Relaxed point defects in ReRh (Pmma)

Each is one defect in a periodic cell, named by the atoms that it adds and removes. Nearby atoms may have rearranged, and its site needn't be the most stable one. Unless it was free, the lattice is the bulk crystal's, which may come from another functional.

One Re vacancy (Re23Rh24), relaxed in r2SCAN:
47
Lattice="0 8.0752 -4.7964 0 8.0752 4.7964 8.6907 0 4.7964" pbc="T T T"
Re 3.252 8.075 -1.654
Rh 1.086 4.033 -0.79
Rh 1.086 6.729 -0.772
Rh 5.398 6.736 -0.788
Rh 1.086 9.422 -0.772
Rh 5.398 9.415 -0.788
Rh 1.086 12.117 -0.79
Rh 3.264 4.035 0.782
Rh 3.257 6.729 0.803
Rh 7.583 6.727 0.801
Rh 3.257 9.421 0.803
Rh 7.583 9.424 0.801
Rh 3.264 12.115 0.782
Re 1.086 2.666 1.615
Re 5.428 2.692 1.617
Re 1.086 5.357 1.631
Re 5.435 5.383 1.617
Re 1.086 8.075 1.623
Re 5.446 8.075 1.628
Re 1.086 10.793 1.631
Re 5.435 10.767 1.617
Re 1.086 13.485 1.615
Re 5.428 13.458 1.617
Re 7.611 8.075 3.143
Re 3.237 2.674 3.165
Re 7.6 2.688 3.179
Re 3.263 5.387 3.179
Re 7.627 5.401 3.165
Re 3.226 8.075 3.204
Re 7.627 10.75 3.165
Re 3.263 10.764 3.179
Re 3.237 13.476 3.165
Re 7.6 13.462 3.179
Rh 5.432 4.038 4.006
Rh 1.086 6.723 4.007
Rh 5.466 6.736 4.008
Rh 1.086 9.427 4.007
Rh 5.466 9.415 4.008
Rh 5.432 12.113 4.006
Rh 7.6 4.035 5.579
Rh 3.281 6.727 5.597
Rh 7.606 6.729 5.599
Rh 3.281 9.424 5.597
Rh 7.606 9.421 5.599
Rh 7.6 12.115 5.579
Re 5.418 8.075 6.424
Re 7.638 8.075 8.001

One Rh vacancy (Re24Rh23), relaxed in r2SCAN:
47
Lattice="0 8.0752 -4.7964 0 8.0752 4.7964 8.6907 0 4.7964" pbc="T T T"
Re 1.086 8.109 -3.139
Re 3.231 8.122 -1.616
Rh 1.086 4.016 -0.788
Rh 1.086 6.72 -0.78
Rh 5.428 6.732 -0.781
Rh 5.438 9.421 -0.788
Rh 1.086 12.123 -0.78
Rh 3.261 4.04 0.779
Rh 3.25 6.739 0.779
Rh 7.602 6.727 0.779
Rh 3.255 9.421 0.75
Rh 7.598 9.421 0.769
Rh 3.25 12.103 0.779
Re 5.419 2.694 1.628
Re 1.086 5.383 1.624
Re 5.432 5.383 1.62
Re 1.086 8.083 1.597
Re 5.444 8.073 1.628
Re 1.086 10.759 1.597
Re 5.444 10.769 1.628
Re 1.086 13.459 1.624
Re 5.432 13.459 1.62
Re 1.086 2.658 1.657
Re 3.231 2.645 3.181
Re 7.6 2.695 3.166
Re 3.254 5.386 3.171
Re 7.609 5.381 3.171
Re 3.263 8.072 3.166
Re 7.632 8.122 3.181
Re 7.632 10.72 3.181
Re 3.263 10.77 3.166
Re 3.254 13.456 3.171
Re 7.609 13.462 3.171
Rh 5.428 4.035 4.015
Rh 5.435 6.732 4.015
Rh 1.086 6.751 4.008
Rh 1.086 9.421 3.992
Rh 5.425 9.421 4.008
Rh 5.435 12.111 4.015
Rh 7.609 9.421 5.547
Rh 7.602 4.04 5.575
Rh 3.261 6.727 5.575
Rh 7.614 6.739 5.575
Rh 3.265 9.421 5.566
Rh 7.614 12.103 5.575
Re 5.419 8.073 6.424
Re 7.6 8.072 7.962
